Relaxed structures from a DFT study of an adatom of H on free-standing monolayer 1T-PtSe2

They can include metastable forms and reference structures, such as a clean host or a free molecule. Learned potentials proposed many of the starting structures, and made any amorphous part.

A slab (HPt25Se50, charge +2, net moment 1 μB), relaxed in r2SCAN+rVV10:
76
Lattice="18.4222 0 0 -9.2111 15.9541 0 0 0 19" pbc="T T F"
Se 7.363 4.257 7.441
Se 1.816 1.051 7.502
Se 5.52 1.061 7.453
Se 9.214 1.063 7.463
Se 12.914 1.054 7.518
Se 16.575 1.074 7.528
Se -0.017 4.259 7.492
Se 3.671 4.256 7.454
Se 11.054 4.253 7.461
Se 14.741 4.257 7.495
Se -1.847 7.45 7.488
Se 12.901 7.448 7.47
Se 1.828 7.457 7.475
Se 5.52 7.458 7.455
Se 9.21 7.452 7.452
Se -3.68 10.635 7.481
Se -0.003 10.641 7.49
Se 11.061 10.643 7.481
Se 3.676 10.653 7.496
Se 7.367 10.668 7.505
Se -5.528 13.817 7.482
Se -1.839 13.821 7.473
Se 1.846 13.825 7.5
Se 5.518 13.828 7.53
Se 9.218 13.823 7.519
Pt 3.698 0.001 8.796
Pt 7.369 0.002 8.789
Pt 11.039 0.009 8.816
Pt -1.845 3.205 8.844
Pt 1.849 3.199 8.802
Pt 5.527 3.193 8.776
Pt 9.203 3.197 8.782
Pt 12.882 3.204 8.812
Pt -3.685 6.387 8.815
Pt 0 6.388 8.817
Pt 3.684 6.383 8.788
Pt 7.368 6.38 8.775
Pt 11.052 6.383 8.787
Pt -5.518 9.569 8.805
Pt -1.838 9.574 8.817
Pt 1.841 9.574 8.819
Pt 5.526 9.564 8.805
Pt 9.219 9.561 8.795
Pt -7.353 12.755 8.829
Pt -3.674 12.76 8.806
Pt 0 12.766 8.819
Pt 3.676 12.763 8.849
Pt 0.043 0.023 8.863
Pt 14.694 0.028 8.875
Pt 7.373 12.716 8.865
Se 3.704 2.132 10.123
Se 7.369 2.134 10.111
Se 11.034 2.144 10.135
Se 1.86 5.317 10.127
Se 5.537 5.314 10.108
Se 9.208 5.319 10.109
Se 12.885 5.324 10.129
Se -3.68 8.509 10.144
Se 0.009 8.508 10.15
Se 3.698 8.497 10.129
Se 7.378 8.491 10.123
Se 11.056 8.5 10.12
Se -5.508 11.692 10.143
Se -1.836 11.702 10.145
Se -3.674 14.897 10.122
Se -0.007 14.903 10.133
Se 7.373 14.888 10.072
Se 0.023 2.158 10.169
Se 14.716 2.164 10.176
Se -1.839 5.332 10.156
Se 1.837 11.695 10.16
Se 5.516 11.666 10.173
Se 9.238 11.664 10.162
Se -7.325 14.888 10.161
Se 3.646 14.897 10.18
H 7.387 14.876 11.559

A slab (HPt25Se50, charge +1), relaxed in r2SCAN+rVV10:
76
Lattice="18.4222 0 0 -9.2111 15.9541 0 0 0 19" pbc="T T F"
Se 1.824 1.053 7.511
Se 5.523 1.058 7.468
Se 9.217 1.058 7.469
Se 12.915 1.052 7.512
Se 16.581 1.074 7.523
Se -0.008 4.257 7.499
Se 3.679 4.253 7.467
Se 7.37 4.254 7.452
Se 11.061 4.253 7.467
Se 14.748 4.257 7.499
Se -1.841 7.449 7.502
Se 1.834 7.451 7.487
Se 5.525 7.452 7.466
Se 9.214 7.453 7.466
Se 12.905 7.451 7.486
Se -3.681 10.636 7.502
Se -0.002 10.636 7.502
Se 3.679 10.645 7.5
Se 11.061 10.645 7.5
Se 7.37 10.66 7.511
Se -5.529 13.818 7.501
Se -1.841 13.818 7.488
Se 1.846 13.819 7.501
Se 5.52 13.822 7.523
Se 9.22 13.821 7.523
Pt 3.697 0.004 8.811
Pt 7.37 0.001 8.797
Pt 11.043 0.004 8.812
Pt -1.841 3.203 8.842
Pt 1.852 3.2 8.81
Pt 5.531 3.193 8.785
Pt 9.209 3.193 8.785
Pt 12.888 3.2 8.81
Pt -3.684 6.386 8.822
Pt 0.002 6.386 8.822
Pt 3.686 6.382 8.795
Pt 7.37 6.379 8.783
Pt 11.054 6.382 8.795
Pt -5.523 9.571 8.822
Pt -1.841 9.573 8.828
Pt 1.841 9.571 8.822
Pt 5.525 9.561 8.809
Pt 9.215 9.561 8.809
Pt -7.359 12.758 8.844
Pt -3.681 12.763 8.823
Pt -0.002 12.763 8.823
Pt 3.676 12.758 8.843
Pt 0.043 0.025 8.862
Pt 14.697 0.024 8.863
Pt 7.37 12.715 8.863
Se 3.702 2.138 10.13
Se 7.37 2.135 10.112
Se 11.038 2.138 10.131
Se 1.856 5.319 10.13
Se 5.534 5.316 10.11
Se 9.206 5.316 10.11
Se 12.883 5.319 10.13
Se 3.692 8.498 10.13
Se 7.37 8.49 10.128
Se 11.048 8.498 10.13
Se -3.677 14.902 10.132
Se -0.006 14.902 10.133
Se 7.371 14.888 10.06
Se 0.021 2.157 10.169
Se 14.719 2.157 10.169
Se -1.841 5.328 10.155
Se -3.687 8.508 10.15
Se 0.004 8.508 10.15
Se -5.518 11.695 10.157
Se -1.841 11.704 10.151
Se 1.835 11.695 10.157
Se 5.512 11.667 10.17
Se 9.228 11.667 10.17
Se -7.333 14.894 10.171
Se 3.651 14.894 10.171
H 7.372 14.88 11.548

A slab (HPt25Se50, charge +1), relaxed in r2SCAN+rVV10:
76
Lattice="18.4222 0 0 -9.2111 15.9541 0 0 0 19" pbc="T T F"
Se 11.044 4.261 7.948
Se 5.466 1.042 8.044
Se 16.623 1.04 8.039
Se 9.195 1.062 7.962
Se 12.905 1.06 7.951
Se 0.02 4.246 7.999
Se 3.672 4.246 8.02
Se 14.747 4.25 7.953
Se 7.348 4.25 7.98
Se 1.845 7.445 8.002
Se -1.833 7.45 7.976
Se 5.519 7.45 7.995
Se 9.206 7.467 7.981
Se 12.891 7.462 7.965
Se 0.003 10.635 7.998
Se 3.686 10.634 8.001
Se -3.681 10.65 8.007
Se 7.371 10.652 8.02
Se 11.042 10.701 8.046
Se -1.853 13.818 8.006
Se 1.843 13.818 7.974
Se 5.545 13.815 7.997
Se 1.849 1.036 8.096
Se -5.531 13.829 8.091
Se 9.239 13.835 8.096
Pt 7.374 0.003 9.316
Pt 11.053 0.003 9.282
Pt 14.734 0.009 9.299
Pt 5.524 3.193 9.336
Pt 9.208 3.194 9.286
Pt 12.89 3.195 9.27
Pt 16.571 3.191 9.3
Pt 0 6.381 9.316
Pt 3.685 6.384 9.329
Pt 7.367 6.383 9.306
Pt 11.05 6.384 9.287
Pt 14.736 6.382 9.284
Pt -5.526 9.568 9.318
Pt -1.838 9.568 9.318
Pt 1.844 9.572 9.324
Pt 5.525 9.572 9.328
Pt 9.209 9.575 9.336
Pt 0.006 12.763 9.317
Pt 3.685 12.765 9.314
Pt 18.38 0.024 9.38
Pt 1.844 3.195 9.365
Pt -7.357 12.75 9.443
Pt -3.668 12.755 9.366
Pt 7.366 12.76 9.364
Pt -5.508 15.951 9.442
Se 7.387 2.134 10.638
Se 11.056 2.136 10.6
Se 14.715 2.141 10.625
Se -1.859 5.31 10.614
Se 5.538 5.322 10.644
Se 9.217 5.315 10.615
Se 12.89 5.313 10.601
Se -3.689 8.49 10.622
Se -0.002 8.502 10.642
Se 7.371 8.498 10.643
Se 11.056 8.492 10.639
Se 1.848 11.707 10.641
Se 0.015 14.905 10.62
Se 3.683 14.91 10.612
Se -0.022 2.166 10.694
Se 3.696 2.16 10.714
Se 1.838 5.333 10.66
Se 3.686 8.509 10.651
Se -5.491 11.648 10.703
Se -1.817 11.686 10.66
Se 5.512 11.697 10.659
Se 9.188 11.675 10.715
Se -3.62 14.887 10.702
Se 7.324 14.891 10.693
Se -7.029 14.697 11.032
H -8.346 15.461 11.052

A slab (HPt25Se50, net moment 1 μB), relaxed in r2SCAN+rVV10:
76
Lattice="18.4222 0 0 -9.2111 15.9541 0 0 0 19" pbc="T T F"
Se 12.86 1.077 7.947
Se 16.469 1.129 7.914
Se 14.71 4.28 7.947
Se 9.19 1.077 7.983
Se 0.022 4.24 8.014
Se 7.336 4.257 8.029
Se 11.017 4.277 7.974
Se -1.837 7.447 7.989
Se 1.853 7.438 8.019
Se 5.522 7.449 8.034
Se 9.194 7.475 8.029
Se 12.875 7.458 7.983
Se -3.677 10.643 8.032
Se 0.011 10.631 8.009
Se 3.697 10.632 8.019
Se -1.843 13.818 8.032
Se 1.845 13.823 7.989
Se 5.551 13.817 8.014
Se 5.474 1.049 8.078
Se 3.674 4.234 8.062
Se 7.382 10.657 8.062
Se 11.041 10.691 8.078
Se -5.504 13.815 8.135
Se 1.855 0.998 8.17
Se 9.276 13.85 8.17
Pt 7.382 -0.001 9.346
Pt 11.042 0.007 9.299
Pt 14.703 0.023 9.285
Pt 9.198 3.198 9.322
Pt 12.871 3.206 9.275
Pt 16.544 3.211 9.285
Pt 0 6.376 9.326
Pt 11.041 6.391 9.322
Pt 14.727 6.389 9.299
Pt -5.518 9.564 9.346
Pt -1.829 9.562 9.334
Pt 1.85 9.569 9.338
Pt 0.017 12.758 9.334
Pt 3.69 12.768 9.326
Pt 18.316 0.063 9.374
Pt 1.833 3.181 9.396
Pt 5.517 3.186 9.385
Pt 3.682 6.379 9.36
Pt 7.361 6.387 9.354
Pt 5.529 9.578 9.36
Pt 9.211 9.585 9.385
Pt -3.646 12.742 9.4
Pt 7.374 12.778 9.396
Pt -7.316 12.743 9.494
Pt -5.482 15.92 9.495
Se 11.051 2.135 10.619
Se 14.7 2.15 10.603
Se -1.863 5.322 10.628
Se 12.889 5.318 10.619
Se -3.674 8.491 10.649
Se 0.021 14.892 10.649
Se 3.672 14.908 10.628
Se 7.385 2.123 10.676
Se -0.079 2.177 10.677
Se 1.828 5.33 10.68
Se 5.527 5.323 10.69
Se 9.213 5.318 10.659
Se 0.006 8.498 10.655
Se 3.683 8.511 10.675
Se 7.366 8.508 10.69
Se 11.066 8.498 10.676
Se -5.454 11.628 10.744
Se -1.792 11.672 10.684
Se 1.856 11.702 10.655
Se 5.51 11.708 10.68
Se -3.585 14.865 10.744
Se 7.287 14.936 10.677
H -8.272 15.413 10.705
Se 3.684 2.141 10.752
Se 9.2 11.695 10.752
Se -6.929 14.638 11.086

A slab (HPt25Se50, net moment 1 μB), relaxed in r2SCAN+rVV10:
76
Lattice="18.4222 0 0 -9.2111 15.9541 0 0 0 19" pbc="T T F"
Se 12.764 1.141 7.505
Se 5.511 1.068 7.627
Se 9.181 1.071 7.586
Se 14.761 4.241 7.624
Se 7.345 4.269 7.613
Se 11.033 4.278 7.586
Se -1.829 7.439 7.641
Se 12.901 7.448 7.625
Se 9.201 7.458 7.627
Se -3.675 10.632 7.644
Se 0.013 10.629 7.641
Se -1.841 13.822 7.625
Se 1.866 13.815 7.624
Se 1.796 1.04 7.706
Se 16.613 1.011 7.726
Se 0.006 4.242 7.668
Se 3.667 4.25 7.653
Se 1.845 7.445 7.653
Se 5.523 7.464 7.653
Se 3.699 10.639 7.667
Se 11.061 10.647 7.673
Se 7.368 10.689 7.706
Se -5.531 13.816 7.673
Se 5.59 13.827 7.725
Se 9.228 13.818 7.757
Pt 7.366 0.002 8.94
Pt 11.039 0.016 8.904
Pt 14.67 0.04 8.903
Pt 9.2 3.199 8.915
Pt 12.875 3.197 8.904
Pt -3.679 6.372 8.949
Pt 11.052 6.385 8.94
Pt 0.012 12.765 8.949
Pt 1.84 3.186 9
Pt 5.523 3.193 8.957
Pt 16.581 3.178 8.987
Pt 0.003 6.377 8.978
Pt 3.684 6.383 8.975
Pt 7.366 6.385 8.957
Pt -5.513 9.563 8.971
Pt -1.831 9.567 8.965
Pt 1.849 9.573 8.978
Pt 5.531 9.579 9
Pt 9.22 9.565 8.984
Pt -7.34 12.748 9.036
Pt -3.668 12.757 8.971
Pt 3.697 12.771 8.986
Pt -5.515 15.952 8.984
Pt 7.405 12.75 9.103
Pt -9.181 15.931 9.103
Se 11.037 2.137 10.231
Se 14.692 2.119 10.249
Se 3.67 14.936 10.249
Se 3.701 2.126 10.307
Se 7.376 2.13 10.259
Se -1.85 5.317 10.292
Se 1.848 5.32 10.306
Se 5.533 5.316 10.289
Se 9.213 5.312 10.259
Se 12.892 5.307 10.257
Se -3.674 8.493 10.283
Se 0.004 8.508 10.297
Se 3.687 8.505 10.305
Se 7.379 8.496 10.307
Se 11.066 8.492 10.289
Se -5.482 11.675 10.321
Se -1.822 11.7 10.283
Se 1.84 11.709 10.291
Se -3.662 14.89 10.289
Se 0.009 14.901 10.257
Se -0.003 2.148 10.355
Se 9.26 11.642 10.37
Se 5.508 11.693 10.355
Se -7.294 14.878 10.37
Se 7.608 14.753 10.62
H 8.662 14.144 11.495

A slab (HPt25Se50, net moment 1 μB), relaxed in r2SCAN+rVV10:
76
Lattice="18.4222 0 0 -9.2111 15.9541 0 0 0 19" pbc="T T F"
Se 7.37 10.457 7.51
Se 3.681 4.214 7.63
Se 7.37 4.202 7.617
Se 11.059 4.214 7.63
Se -1.841 7.43 7.647
Se 1.839 7.424 7.629
Se 5.519 7.39 7.591
Se 9.221 7.39 7.591
Se 12.9 7.424 7.629
Se -3.683 10.625 7.645
Se 0 10.625 7.644
Se 3.687 10.637 7.628
Se 11.053 10.637 7.629
Se 1.797 1.009 7.711
Se 5.514 1.025 7.656
Se 9.225 1.025 7.656
Se 12.942 1.009 7.709
Se -0.011 4.231 7.675
Se 14.75 4.231 7.675
Se -5.535 13.812 7.671
Se -1.841 13.804 7.656
Se 1.853 13.812 7.671
Se 5.558 13.856 7.729
Se 9.182 13.856 7.729
Se 16.581 1.058 7.759
Pt 7.37 6.342 8.92
Pt 3.685 6.353 8.944
Pt 11.055 6.353 8.944
Pt 5.534 9.527 8.909
Pt 9.206 9.527 8.91
Pt 7.37 12.66 8.906
Pt -1.841 3.198 9.038
Pt 1.846 3.177 8.987
Pt 5.527 3.161 8.961
Pt 9.213 3.161 8.961
Pt 12.893 3.177 8.987
Pt 0.003 6.373 8.974
Pt 14.737 6.373 8.974
Pt -1.841 9.559 8.968
Pt 1.85 9.556 8.953
Pt 12.89 9.556 8.953
Pt -3.687 12.743 8.981
Pt 0.004 12.743 8.981
Pt 3.698 12.745 8.99
Pt 11.042 12.745 8.991
Pt -5.532 15.929 9.004
Pt -1.841 15.928 8.978
Pt 1.85 15.929 9.003
Pt -0.005 0.013 9.106
Pt 14.744 0.014 9.105
Se 7.37 8.464 10.236
Se 3.692 2.117 10.31
Se 7.37 2.108 10.292
Se 11.048 2.117 10.31
Se -1.841 5.342 10.324
Se 1.853 5.312 10.293
Se 5.533 5.297 10.264
Se 9.207 5.297 10.264
Se 12.887 5.312 10.293
Se -3.693 8.5 10.287
Se 0.011 8.5 10.286
Se 3.698 8.486 10.261
Se 11.042 8.486 10.261
Se 5.559 11.64 10.254
Se 9.181 11.641 10.254
Se -5.531 11.667 10.296
Se -1.841 11.678 10.3
Se 1.849 11.668 10.295
Se -3.68 14.869 10.309
Se -0.002 14.869 10.309
Se 0.027 2.175 10.373
Se 14.712 2.174 10.372
Se -7.352 14.852 10.359
Se 3.67 14.853 10.359
Se 7.37 15.143 10.622
H 16.582 0.41 11.49

A slab (HPt25Se50, charge +1), relaxed in HSE06:
76
Lattice="18.4601 0 0 -9.23 15.9869 0 0 0 19" pbc="T T F"
Se 1.826 1.054 7.535
Se 5.534 1.059 7.489
Se 9.236 1.059 7.49
Se 12.944 1.053 7.537
Se 16.614 1.075 7.548
Se -0.01 4.265 7.525
Se 3.685 4.262 7.489
Se 7.384 4.263 7.472
Se 11.084 4.262 7.489
Se 14.779 4.265 7.525
Se -1.845 7.464 7.528
Se 1.837 7.466 7.511
Se 5.535 7.468 7.489
Se 9.233 7.468 7.488
Se 12.932 7.466 7.511
Se -3.689 10.656 7.528
Se -0.002 10.657 7.528
Se 3.685 10.666 7.525
Se 7.384 10.682 7.535
Se 11.083 10.666 7.525
Se -5.541 13.846 7.525
Se -1.845 13.844 7.512
Se 1.85 13.846 7.526
Se 5.53 13.851 7.548
Se 9.239 13.851 7.547
Pt 3.704 0.003 8.812
Pt 7.385 0 8.797
Pt 11.065 0.003 8.813
Pt -1.846 3.208 8.846
Pt 1.855 3.206 8.812
Pt 5.542 3.199 8.783
Pt 9.227 3.199 8.783
Pt 12.914 3.206 8.812
Pt -3.692 6.398 8.825
Pt 0.001 6.398 8.826
Pt 3.693 6.394 8.796
Pt 7.384 6.391 8.782
Pt 11.076 6.394 8.796
Pt -5.535 9.59 8.825
Pt -1.846 9.592 8.832
Pt 1.844 9.59 8.826
Pt 5.535 9.58 8.812
Pt 9.233 9.58 8.811
Pt -7.374 12.784 8.846
Pt -3.688 12.788 8.826
Pt -0.003 12.788 8.826
Pt 3.683 12.784 8.847
Pt 0.041 0.024 8.866
Pt 14.728 0.024 8.868
Pt 7.385 12.742 8.866
Se 7.386 14.921 10.046
Se 3.71 2.142 10.108
Se 7.384 2.139 10.088
Se 11.059 2.142 10.109
Se 0.022 2.16 10.15
Se -1.846 5.339 10.138
Se 1.861 5.329 10.11
Se 5.545 5.325 10.088
Se 9.224 5.325 10.087
Se 12.908 5.329 10.11
Se -3.695 8.524 10.132
Se 0.004 8.524 10.132
Se 3.699 8.514 10.11
Se 7.385 8.505 10.107
Se 11.069 8.514 10.11
Se -5.529 11.719 10.138
Se -1.846 11.728 10.132
Se 1.839 11.719 10.138
Se 5.525 11.691 10.149
Se 9.245 11.69 10.149
Se -7.348 14.926 10.15
Se -3.685 14.933 10.111
Se -0.007 14.933 10.111
Se 14.747 2.161 10.15
Se 3.657 14.925 10.151
H 7.389 14.92 11.528

A slab (HPt25Se50, net moment 1 μB), relaxed in HSE06:
76
Lattice="18.4601 0 0 -9.23 15.9869 0 0 0 19" pbc="T T F"
Se 16.496 1.134 7.926
Se 9.21 1.076 8.004
Se 12.887 1.078 7.966
Se 0.023 4.247 8.033
Se 7.352 4.264 8.049
Se 11.041 4.284 7.993
Se 14.74 4.288 7.966
Se -1.839 7.461 8.009
Se 1.859 7.452 8.039
Se 9.214 7.488 8.049
Se 12.903 7.473 8.004
Se 0.013 10.651 8.029
Se 3.706 10.652 8.038
Se 1.85 13.85 8.009
Se 5.564 13.844 8.033
Se 5.488 1.048 8.1
Se 3.685 4.242 8.083
Se 5.535 7.462 8.055
Se -3.682 10.664 8.053
Se 7.399 10.675 8.083
Se 11.067 10.711 8.1
Se -1.846 13.845 8.053
Se 1.867 0.999 8.19
Se -5.514 13.842 8.158
Se 9.299 13.871 8.19
Pt 11.067 0.005 9.297
Pt 14.732 0.022 9.281
Pt 9.219 3.203 9.319
Pt 12.899 3.211 9.272
Pt 16.578 3.218 9.281
Pt 0.002 6.388 9.324
Pt 11.066 6.402 9.319
Pt 14.759 6.401 9.297
Pt -5.528 9.582 9.345
Pt -1.831 9.58 9.332
Pt 1.856 9.587 9.336
Pt 0.018 12.783 9.332
Pt 3.699 12.792 9.324
Pt -1.832 15.984 9.345
Pt 18.359 0.059 9.367
Pt 1.839 3.186 9.394
Pt 5.53 3.191 9.383
Pt 3.691 6.39 9.359
Pt 7.378 6.399 9.352
Pt 5.542 9.595 9.359
Pt 9.232 9.602 9.383
Pt -3.652 12.767 9.401
Pt 7.391 12.802 9.394
Pt -7.328 12.766 9.498
Pt -5.489 15.951 9.498
Se 11.076 2.138 10.595
Se -0.079 2.177 10.646
Se 14.732 2.153 10.577
Se -1.865 5.332 10.604
Se 9.234 5.327 10.635
Se 12.917 5.327 10.595
Se -3.68 8.508 10.625
Se 0.008 8.514 10.63
Se 1.861 11.724 10.63
Se 0.022 14.921 10.625
Se 3.681 14.936 10.604
Se 7.306 14.967 10.646
Se 3.694 2.145 10.729
Se 7.403 2.126 10.653
Se 1.833 5.34 10.656
Se 5.541 5.332 10.666
Se 3.692 8.527 10.652
Se 7.383 8.523 10.665
Se 11.09 8.513 10.653
Se -5.463 11.65 10.724
Se -1.793 11.694 10.661
Se 5.522 11.73 10.656
Se 9.22 11.716 10.728
Se -3.59 14.893 10.724
H -8.262 15.428 10.742
Se -6.934 14.662 11.074

A slab (HPt25Se50, charge -1), relaxed in r2SCAN+rVV10:
76
Lattice="18.4222 0 0 -9.2111 15.9541 0 0 0 19" pbc="T T F"
Se 12.618 1.225 7.515
Se 9.167 1.074 7.72
Se 14.759 4.239 7.742
Se 11.023 4.29 7.72
Se 1.868 13.818 7.742
Se 1.82 1.04 7.838
Se 16.626 1 7.843
Se 5.519 1.074 7.767
Se 0.019 4.241 7.791
Se 3.674 4.25 7.794
Se 7.345 4.27 7.759
Se -1.823 7.436 7.762
Se 1.852 7.441 7.783
Se 9.2 7.449 7.767
Se 12.896 7.447 7.762
Se 5.527 7.458 7.794
Se -3.673 10.631 7.771
Se 0.018 10.626 7.762
Se 3.707 10.629 7.791
Se 11.061 10.643 7.816
Se 7.379 10.67 7.838
Se -5.527 13.819 7.816
Se -1.843 13.828 7.762
Se 5.606 13.821 7.844
Se 9.238 13.813 7.883
Pt 11.039 0.016 9.02
Pt 14.702 0.022 9.012
Pt 12.876 3.198 9.019
Pt 7.361 0 9.084
Pt 1.843 3.183 9.134
Pt 5.525 3.192 9.103
Pt 9.203 3.197 9.052
Pt 16.581 3.17 9.097
Pt -3.677 6.368 9.07
Pt 0.006 6.374 9.103
Pt 3.687 6.382 9.114
Pt 7.368 6.385 9.103
Pt 11.05 6.391 9.084
Pt -5.508 9.562 9.106
Pt -1.827 9.565 9.088
Pt 1.853 9.573 9.103
Pt 5.535 9.578 9.134
Pt 9.226 9.561 9.13
Pt -3.665 12.755 9.107
Pt 0.017 12.766 9.07
Pt 3.704 12.775 9.097
Pt -5.508 15.949 9.13
Pt -7.339 12.747 9.174
Pt 7.408 12.745 9.218
Pt -9.175 15.931 9.218
Se 11.05 2.13 10.341
Se 14.687 2.097 10.329
Se 3.686 14.952 10.33
Se 7.38 2.125 10.4
Se -1.85 5.311 10.409
Se 1.845 5.319 10.439
Se 5.533 5.316 10.435
Se 9.22 5.312 10.4
Se 12.904 5.307 10.392
Se -3.665 8.49 10.409
Se 0.006 8.507 10.422
Se 3.686 8.508 10.439
Se 11.077 8.505 10.443
Se -1.815 11.695 10.409
Se 1.845 11.712 10.409
Se -3.668 14.874 10.443
Se 0.015 14.891 10.392
Se -0.008 2.142 10.471
Se 3.701 2.123 10.45
Se 7.382 8.499 10.45
Se -5.477 11.672 10.458
Se 5.511 11.701 10.472
Se 9.263 11.66 10.516
Se -7.308 14.868 10.516
Se 7.588 14.766 10.701
H 8.728 14.108 11.485

A slab (HPt25Se50, charge -1, net moment 2 μB), relaxed in r2SCAN+rVV10:
76
Lattice="18.4222 0 0 -9.2111 15.9541 0 0 0 19" pbc="T T F"
Se 12.768 1.139 7.498
Se 5.512 1.061 7.612
Se 9.185 1.067 7.573
Se 3.67 4.235 7.63
Se 14.759 4.24 7.614
Se 7.352 4.268 7.594
Se 11.038 4.277 7.575
Se -1.828 7.439 7.63
Se 12.897 7.448 7.61
Se 5.537 7.472 7.635
Se 9.203 7.458 7.618
Se -3.672 10.63 7.626
Se 0.011 10.628 7.628
Se 11.062 10.636 7.65
Se -1.845 13.826 7.608
Se 1.866 13.817 7.61
Se 1.804 1.046 7.698
Se 16.616 1.005 7.723
Se 0.008 4.245 7.662
Se 1.849 7.439 7.655
Se 3.698 10.636 7.659
Se 7.365 10.669 7.694
Se -5.522 13.823 7.653
Se 5.595 13.825 7.721
Se 9.24 13.818 7.723
Pt 7.369 -0.001 8.927
Pt 11.041 0.014 8.895
Pt 14.673 0.036 8.897
Pt 5.526 3.196 8.942
Pt 9.202 3.197 8.901
Pt 12.879 3.195 8.898
Pt -3.68 6.371 8.938
Pt 7.364 6.381 8.945
Pt 11.056 6.382 8.93
Pt 0.012 12.765 8.936
Pt 1.846 3.198 8.991
Pt 16.582 3.178 8.977
Pt 0.003 6.378 8.972
Pt 3.684 6.377 8.968
Pt -5.512 9.562 8.954
Pt -1.831 9.567 8.953
Pt 1.847 9.573 8.969
Pt 5.526 9.574 8.991
Pt 9.222 9.567 8.972
Pt -7.342 12.747 9.014
Pt -3.666 12.757 8.955
Pt 3.696 12.769 8.974
Pt -5.514 15.952 8.972
Pt 7.412 12.768 9.092
Pt 9.232 15.915 9.095
Se 7.379 2.13 10.244
Se 11.038 2.136 10.221
Se 14.698 2.117 10.244
Se 9.214 5.309 10.246
Se 0.013 14.898 10.247
Se 3.67 14.931 10.242
Se 3.702 2.13 10.29
Se 0 2.159 10.345
Se -1.847 5.313 10.286
Se 1.826 5.315 10.317
Se 5.529 5.317 10.273
Se 12.898 5.302 10.252
Se -3.673 8.494 10.271
Se 0 8.511 10.291
Se 3.684 8.525 10.307
Se 7.376 8.495 10.291
Se 11.07 8.493 10.276
Se 9.255 11.65 10.344
Se -5.483 11.675 10.301
Se -1.821 11.698 10.271
Se 1.845 11.706 10.283
Se 5.492 11.683 10.346
Se -7.299 14.878 10.347
Se -3.66 14.887 10.275
Se 7.608 14.767 10.653
H 8.675 14.148 11.502

A slab (HPt25Se50, charge -2, net moment 1 μB), relaxed in r2SCAN+rVV10:
76
Lattice="18.4222 0 0 -9.2111 15.9541 0 0 0 19" pbc="T T F"
Se 7.368 10.311 7.503
Se 5.513 7.405 7.717
Se 9.225 7.404 7.714
Se 3.69 10.669 7.742
Se 11.049 10.67 7.74
Se 1.799 1.066 7.828
Se 5.516 1.059 7.811
Se 9.224 1.061 7.805
Se 12.95 1.065 7.822
Se 3.692 4.246 7.766
Se 7.366 4.227 7.762
Se 11.054 4.249 7.756
Se -0.022 4.269 7.806
Se 14.758 4.264 7.813
Se -1.839 7.436 7.752
Se 1.845 7.449 7.758
Se 12.898 7.446 7.754
Se -3.684 10.658 7.762
Se 0.003 10.663 7.763
Se -1.839 13.838 7.797
Se -5.531 13.857 7.807
Se 1.846 13.855 7.805
Se 5.558 13.902 7.849
Se 9.184 13.903 7.85
Se 16.575 1.097 7.883
Pt 7.37 6.374 9.049
Pt 5.533 9.555 9.016
Pt 9.206 9.554 9.013
Pt 7.37 12.729 9.015
Pt 3.662 0.014 9.146
Pt 7.376 0.004 9.123
Pt 11.068 0.013 9.143
Pt 1.85 3.21 9.128
Pt 5.522 3.192 9.11
Pt 9.218 3.193 9.105
Pt 12.883 3.207 9.125
Pt -3.682 6.413 9.101
Pt 0.001 6.408 9.102
Pt 3.681 6.378 9.082
Pt 11.058 6.377 9.077
Pt -5.535 9.589 9.069
Pt -1.843 9.593 9.087
Pt 1.852 9.589 9.071
Pt -3.687 12.768 9.11
Pt 0.005 12.771 9.112
Pt 3.705 12.778 9.104
Pt 11.035 12.776 9.105
Pt 0.006 0.045 9.224
Pt 14.736 0.047 9.222
Pt -1.837 3.227 9.174
Se 7.37 8.509 10.337
Se 5.585 11.671 10.33
Se 9.155 11.669 10.329
Se 7.368 2.134 10.442
Se 1.833 5.346 10.441
Se 5.53 5.336 10.402
Se 9.212 5.336 10.397
Se 12.903 5.343 10.434
Se -3.694 8.541 10.407
Se 0.01 8.536 10.406
Se 3.694 8.526 10.392
Se 11.044 8.523 10.388
Se -5.537 11.697 10.417
Se -1.84 11.73 10.442
Se 1.856 11.694 10.416
Se -3.67 14.888 10.447
Se 3.696 2.143 10.464
Se 11.045 2.144 10.458
Se 0.017 2.195 10.512
Se 14.723 2.198 10.51
Se -1.841 5.382 10.45
Se -7.362 14.868 10.493
Se -0.02 14.879 10.461
Se 3.685 14.876 10.485
Se 7.364 15.147 10.712
H 16.576 0.506 11.497
